Relaxed structures from a DFT study of CH3CH(CH3)CH3 adsorbed on Si-terminated tetragonal WSi2(112)

They can include metastable forms and reference structures, such as a clean host or a free molecule. Learned potentials proposed many of the starting structures, and made any amorphous part.

A slab (C4H10Si60W24), relaxed in rev-vdW-DF2 with the first 48 atoms held:
98
Lattice="12.8777 0 0 -3.2607 9.6582 0 0 0 25" pbc="T T F"
Si 3.079 3.092 6
Si 9.518 3.092 6
Si -0.154 6.311 6
Si 6.285 6.311 6
Si 3.051 9.531 6
Si 9.49 9.531 6
Si 5.51 2.3 6.67
Si 11.949 2.3 6.67
Si 2.276 5.519 6.67
Si 8.715 5.519 6.67
Si -0.957 8.739 6.67
Si 5.482 8.739 6.67
W 1.479 1.485 7.322
W 7.918 1.485 7.322
W 4.685 4.705 7.322
W 11.124 4.705 7.322
W 1.451 7.924 7.322
W 7.89 7.924 7.322
Si 3.887 0.671 7.973
Si 10.326 0.671 7.973
Si 0.654 3.89 7.973
Si 7.093 3.89 7.973
Si 3.86 7.109 7.973
Si 10.299 7.109 7.973
Si 3.085 3.098 8.643
Si 9.524 3.098 8.643
Si -0.148 6.317 8.643
Si 6.29 6.317 8.643
Si 3.057 9.537 8.643
Si 9.496 9.537 8.643
W 5.493 2.283 9.294
W 11.932 2.283 9.294
W 2.26 5.503 9.294
W 8.699 5.503 9.294
W -0.973 8.722 9.294
W 5.465 8.722 9.294
Si 1.462 1.468 9.946
Si 7.901 1.468 9.946
Si 4.668 4.688 9.946
Si 11.107 4.688 9.946
Si 1.435 7.907 9.946
Si 7.874 7.907 9.946
Si 3.893 0.676 10.616
Si 10.332 0.676 10.616
Si 0.66 3.896 10.616
Si 7.099 3.896 10.616
Si 3.866 7.115 10.616
Si 10.304 7.115 10.616
W 3.078 3.09 11.27
W 9.515 3.09 11.27
W -0.156 6.309 11.27
W 6.283 6.309 11.27
W 3.05 9.528 11.27
W 9.488 9.528 11.27
Si 5.505 2.298 11.882
Si 11.944 2.298 11.88
Si 2.272 5.519 11.881
Si 8.71 5.518 11.882
Si -0.962 8.738 11.881
Si 5.476 8.738 11.882
Si 1.464 1.457 12.767
Si 7.902 1.456 12.766
Si 4.67 4.676 12.762
Si 11.108 4.676 12.762
Si 1.436 7.895 12.764
Si 7.876 7.896 12.765
W 3.918 0.703 13.173
W 10.355 0.704 13.177
W 0.683 3.924 13.174
W 7.122 3.923 13.178
W 3.889 7.142 13.178
W 10.328 7.142 13.177
Si 3.087 3.054 13.886
Si 9.524 3.055 13.886
Si -0.147 6.272 13.887
Si 6.293 6.274 13.885
Si 3.058 9.495 13.886
Si 9.5 9.496 13.887
Si -0.754 2.235 14.383
Si 5.687 2.227 14.391
Si 2.458 5.444 14.389
Si 8.901 5.446 14.389
Si -0.768 8.662 14.386
Si 5.671 8.662 14.389
H 1.862 1.759 16.131
C 1.86 1.757 17.24
H 3.47 0.282 17.341
H -0.226 1.104 17.339
H 4.033 1.97 17.349
H 0.592 3.537 17.333
H -2.307 9.426 17.323
H 2.338 3.887 17.36
C 0.768 0.788 17.698
C 3.24 1.294 17.709
C 1.565 3.183 17.71
H 0.726 0.74 18.799
H 3.29 1.275 18.811
H 1.541 3.233 18.811

A slab (C4H10Si60W24), relaxed in rev-vdW-DF2 with the first 48 atoms held:
98
Lattice="12.8777 0 0 -3.2607 9.6582 0 0 0 25" pbc="T T F"
Si 3.079 3.092 6
Si 9.518 3.092 6
Si -0.154 6.311 6
Si 6.285 6.311 6
Si 3.051 9.531 6
Si 9.49 9.531 6
Si 5.51 2.3 6.67
Si 11.949 2.3 6.67
Si 2.276 5.519 6.67
Si 8.715 5.519 6.67
Si -0.957 8.739 6.67
Si 5.482 8.739 6.67
W 1.479 1.485 7.322
W 7.918 1.485 7.322
W 4.685 4.705 7.322
W 11.124 4.705 7.322
W 1.451 7.924 7.322
W 7.89 7.924 7.322
Si 3.887 0.671 7.973
Si 10.326 0.671 7.973
Si 0.654 3.89 7.973
Si 7.093 3.89 7.973
Si 3.86 7.109 7.973
Si 10.299 7.109 7.973
Si 3.085 3.098 8.643
Si 9.524 3.098 8.643
Si -0.148 6.317 8.643
Si 6.29 6.317 8.643
Si 3.057 9.537 8.643
Si 9.496 9.537 8.643
W 5.493 2.283 9.294
W 11.932 2.283 9.294
W 2.26 5.503 9.294
W 8.699 5.503 9.294
W -0.973 8.722 9.294
W 5.465 8.722 9.294
Si 1.462 1.468 9.946
Si 7.901 1.468 9.946
Si 4.668 4.688 9.946
Si 11.107 4.688 9.946
Si 1.435 7.907 9.946
Si 7.874 7.907 9.946
Si 3.893 0.676 10.616
Si 10.332 0.676 10.616
Si 0.66 3.896 10.616
Si 7.099 3.896 10.616
Si 3.866 7.115 10.616
Si 10.304 7.115 10.616
W 3.078 3.089 11.27
W 9.516 3.09 11.271
W -0.156 6.31 11.269
W 6.282 6.309 11.27
W 3.049 9.529 11.271
W 9.488 9.529 11.27
Si 5.504 2.299 11.882
Si 11.943 2.299 11.881
Si 2.272 5.518 11.881
Si 8.711 5.518 11.88
Si -0.962 8.738 11.881
Si 5.477 8.738 11.882
Si 1.464 1.456 12.764
Si 7.904 1.457 12.765
Si 4.67 4.675 12.765
Si 11.109 4.676 12.767
Si 1.438 7.896 12.761
Si 7.875 7.895 12.762
W 3.917 0.703 13.178
W 10.356 0.704 13.178
W 0.685 3.922 13.173
W 7.123 3.923 13.177
W 3.889 7.142 13.178
W 10.328 7.143 13.174
Si 3.086 3.054 13.887
Si 9.528 3.056 13.887
Si -0.145 6.274 13.883
Si 6.292 6.274 13.886
Si 3.06 9.493 13.886
Si 9.498 9.491 13.887
Si -0.737 2.221 14.387
Si 5.701 2.222 14.389
Si 2.459 5.444 14.388
Si 8.894 5.452 14.384
Si -0.772 8.661 14.388
Si 5.67 8.664 14.389
H -1.286 5.079 16.127
C -1.277 5.073 17.237
H 10.794 3.042 17.317
H 0.405 3.68 17.308
H 9.551 4.318 17.348
H 0.883 5.394 17.331
H 10.251 6.789 17.347
H -0.9 7.222 17.363
C 10.561 4.049 17.697
C 0.128 4.675 17.689
C -1.635 6.48 17.715
H 10.531 3.994 18.798
H 0.189 4.646 18.79
H -1.653 6.524 18.816

A slab (C4H10Si60W24), relaxed in rev-vdW-DF2 with the first 48 atoms held:
98
Lattice="12.8777 0 0 -3.2607 9.6582 0 0 0 25" pbc="T T F"
Si 3.079 3.092 6
Si 9.518 3.092 6
Si -0.154 6.311 6
Si 6.285 6.311 6
Si 3.051 9.531 6
Si 9.49 9.531 6
Si 5.51 2.3 6.67
Si 11.949 2.3 6.67
Si 2.276 5.519 6.67
Si 8.715 5.519 6.67
Si -0.957 8.739 6.67
Si 5.482 8.739 6.67
W 1.479 1.485 7.322
W 7.918 1.485 7.322
W 4.685 4.705 7.322
W 11.124 4.705 7.322
W 1.451 7.924 7.322
W 7.89 7.924 7.322
Si 3.887 0.671 7.973
Si 10.326 0.671 7.973
Si 0.654 3.89 7.973
Si 7.093 3.89 7.973
Si 3.86 7.109 7.973
Si 10.299 7.109 7.973
Si 3.085 3.098 8.643
Si 9.524 3.098 8.643
Si -0.148 6.317 8.643
Si 6.29 6.317 8.643
Si 3.057 9.537 8.643
Si 9.496 9.537 8.643
W 5.493 2.283 9.294
W 11.932 2.283 9.294
W 2.26 5.503 9.294
W 8.699 5.503 9.294
W -0.973 8.722 9.294
W 5.465 8.722 9.294
Si 1.462 1.468 9.946
Si 7.901 1.468 9.946
Si 4.668 4.688 9.946
Si 11.107 4.688 9.946
Si 1.435 7.907 9.946
Si 7.874 7.907 9.946
Si 3.893 0.676 10.616
Si 10.332 0.676 10.616
Si 0.66 3.896 10.616
Si 7.099 3.896 10.616
Si 3.866 7.115 10.616
Si 10.304 7.115 10.616
W 3.078 3.089 11.27
W 9.516 3.09 11.27
W -0.156 6.31 11.269
W 6.282 6.309 11.27
W 3.05 9.529 11.27
W 9.488 9.528 11.27
Si 5.504 2.299 11.882
Si 11.943 2.299 11.881
Si 2.273 5.518 11.881
Si 8.711 5.518 11.881
Si -0.962 8.738 11.881
Si 5.477 8.738 11.882
Si 1.464 1.455 12.763
Si 7.904 1.457 12.765
Si 4.67 4.675 12.765
Si 11.109 4.676 12.767
Si 1.438 7.896 12.761
Si 7.875 7.895 12.762
W 3.917 0.703 13.178
W 10.356 0.703 13.177
W 0.685 3.922 13.172
W 7.123 3.923 13.177
W 3.889 7.142 13.178
W 10.329 7.143 13.174
Si 3.086 3.055 13.887
Si 9.528 3.056 13.887
Si -0.145 6.274 13.883
Si 6.292 6.274 13.886
Si 3.06 9.493 13.886
Si 9.498 9.491 13.887
Si -0.736 2.22 14.385
Si 5.7 2.222 14.389
Si 2.457 5.445 14.388
Si 8.896 5.45 14.385
Si -0.773 8.662 14.388
Si 5.67 8.664 14.389
H -1.245 5.004 16.12
C -1.238 4.999 17.23
H 10.734 3.009 17.309
H 0.374 3.525 17.306
H 9.555 4.345 17.341
H 0.934 5.214 17.325
H 10.375 6.778 17.335
H -0.756 7.126 17.357
C 10.551 4.027 17.691
C 0.145 4.534 17.685
C -1.529 6.422 17.707
H 10.518 3.972 18.791
H 0.204 4.505 18.785
H -1.547 6.468 18.808

A slab (C4H10Si60W24), relaxed in rev-vdW-DF2 with the first 48 atoms held:
98
Lattice="12.8777 0 0 -3.2607 9.6582 0 0 0 25" pbc="T T F"
Si 3.079 3.092 6
Si 9.518 3.092 6
Si -0.154 6.311 6
Si 6.285 6.311 6
Si 3.051 9.531 6
Si 9.49 9.531 6
Si 5.51 2.3 6.67
Si 11.949 2.3 6.67
Si 2.276 5.519 6.67
Si 8.715 5.519 6.67
Si -0.957 8.739 6.67
Si 5.482 8.739 6.67
W 1.479 1.485 7.322
W 7.918 1.485 7.322
W 4.685 4.705 7.322
W 11.124 4.705 7.322
W 1.451 7.924 7.322
W 7.89 7.924 7.322
Si 3.887 0.671 7.973
Si 10.326 0.671 7.973
Si 0.654 3.89 7.973
Si 7.093 3.89 7.973
Si 3.86 7.109 7.973
Si 10.299 7.109 7.973
Si 3.085 3.098 8.643
Si 9.524 3.098 8.643
Si -0.148 6.317 8.643
Si 6.29 6.317 8.643
Si 3.057 9.537 8.643
Si 9.496 9.537 8.643
W 5.493 2.283 9.294
W 11.932 2.283 9.294
W 2.26 5.503 9.294
W 8.699 5.503 9.294
W -0.973 8.722 9.294
W 5.465 8.722 9.294
Si 1.462 1.468 9.946
Si 7.901 1.468 9.946
Si 4.668 4.688 9.946
Si 11.107 4.688 9.946
Si 1.435 7.907 9.946
Si 7.874 7.907 9.946
Si 3.893 0.676 10.616
Si 10.332 0.676 10.616
Si 0.66 3.896 10.616
Si 7.099 3.896 10.616
Si 3.866 7.115 10.616
Si 10.304 7.115 10.616
W 3.078 3.09 11.269
W 9.516 3.09 11.27
W -0.156 6.309 11.27
W 6.283 6.309 11.27
W 3.05 9.528 11.27
W 9.488 9.528 11.271
Si 5.506 2.298 11.882
Si 11.944 2.298 11.88
Si 2.272 5.519 11.881
Si 8.71 5.518 11.882
Si -0.962 8.738 11.881
Si 5.477 8.738 11.882
Si 1.465 1.457 12.767
Si 7.902 1.456 12.766
Si 4.671 4.677 12.761
Si 11.108 4.676 12.762
Si 1.437 7.895 12.764
Si 7.876 7.896 12.765
W 3.918 0.703 13.172
W 10.356 0.704 13.177
W 0.684 3.924 13.174
W 7.122 3.923 13.178
W 3.89 7.141 13.178
W 10.328 7.142 13.177
Si 3.088 3.055 13.883
Si 9.525 3.055 13.886
Si -0.147 6.273 13.887
Si 6.293 6.274 13.886
Si 3.059 9.494 13.886
Si 9.5 9.496 13.887
Si -0.753 2.234 14.383
Si 5.687 2.227 14.39
Si 2.459 5.444 14.387
Si 8.9 5.446 14.39
Si -0.769 8.662 14.386
Si 5.671 8.662 14.389
H 1.966 1.792 16.123
C 1.968 1.808 17.233
H -0.163 1.331 17.348
H 4.151 1.844 17.331
H 0.854 3.687 17.296
H 2.623 3.891 17.323
H -2.359 9.56 17.345
H 3.453 0.208 17.351
C 0.803 0.938 17.707
C 3.308 1.241 17.704
C 1.794 3.259 17.68
H 0.762 0.908 18.809
H 3.361 1.234 18.806
H 1.773 3.329 18.781

A slab (C4H10Si60W24), relaxed in rev-vdW-DF2 with the first 48 atoms held:
98
Lattice="12.8777 0 0 -3.2607 9.6582 0 0 0 25" pbc="T T F"
Si 3.079 3.092 6
Si 9.518 3.092 6
Si -0.154 6.311 6
Si 6.285 6.311 6
Si 3.051 9.531 6
Si 9.49 9.531 6
Si 5.51 2.3 6.67
Si 11.949 2.3 6.67
Si 2.276 5.519 6.67
Si 8.715 5.519 6.67
Si -0.957 8.739 6.67
Si 5.482 8.739 6.67
W 1.479 1.485 7.322
W 7.918 1.485 7.322
W 4.685 4.705 7.322
W 11.124 4.705 7.322
W 1.451 7.924 7.322
W 7.89 7.924 7.322
Si 3.887 0.671 7.973
Si 10.326 0.671 7.973
Si 0.654 3.89 7.973
Si 7.093 3.89 7.973
Si 3.86 7.109 7.973
Si 10.299 7.109 7.973
Si 3.085 3.098 8.643
Si 9.524 3.098 8.643
Si -0.148 6.317 8.643
Si 6.29 6.317 8.643
Si 3.057 9.537 8.643
Si 9.496 9.537 8.643
W 5.493 2.283 9.294
W 11.932 2.283 9.294
W 2.26 5.503 9.294
W 8.699 5.503 9.294
W -0.973 8.722 9.294
W 5.465 8.722 9.294
Si 1.462 1.468 9.946
Si 7.901 1.468 9.946
Si 4.668 4.688 9.946
Si 11.107 4.688 9.946
Si 1.435 7.907 9.946
Si 7.874 7.907 9.946
Si 3.893 0.676 10.616
Si 10.332 0.676 10.616
Si 0.66 3.896 10.616
Si 7.099 3.896 10.616
Si 3.866 7.115 10.616
Si 10.304 7.115 10.616
W 3.078 3.091 11.269
W 9.515 3.091 11.27
W -0.157 6.31 11.27
W 6.283 6.31 11.271
W 3.05 9.528 11.27
W 9.488 9.529 11.27
Si 5.504 2.299 11.882
Si 11.944 2.298 11.88
Si 2.271 5.519 11.881
Si 8.71 5.519 11.882
Si -0.963 8.739 11.882
Si 5.476 8.738 11.882
Si 1.464 1.458 12.769
Si 7.902 1.456 12.764
Si 4.67 4.677 12.761
Si 11.106 4.677 12.764
Si 1.436 7.894 12.766
Si 7.876 7.897 12.764
W 3.918 0.703 13.173
W 10.354 0.704 13.177
W 0.683 3.924 13.173
W 7.122 3.923 13.178
W 3.889 7.142 13.178
W 10.327 7.143 13.178
Si 3.088 3.054 13.884
Si 9.522 3.058 13.885
Si -0.148 6.274 13.887
Si 6.292 6.275 13.886
Si 3.058 9.493 13.887
Si 9.498 9.501 13.887
Si 5.694 2.223 14.39
Si 12.11 2.246 14.383
Si 2.459 5.442 14.387
Si 8.895 5.452 14.39
Si -0.772 8.665 14.389
Si 5.671 8.662 14.389
H 1.849 1.879 16.127
C 1.845 1.885 17.236
H 3.485 0.444 17.342
H -0.229 1.196 17.35
H 4.012 2.146 17.341
H 0.544 3.643 17.313
H 2.284 4.024 17.346
H -2.288 9.539 17.321
C 0.773 0.897 17.699
C 3.235 1.454 17.706
C 1.522 3.308 17.696
H 0.74 0.845 18.8
H 3.287 1.442 18.807
H 1.493 3.363 18.797
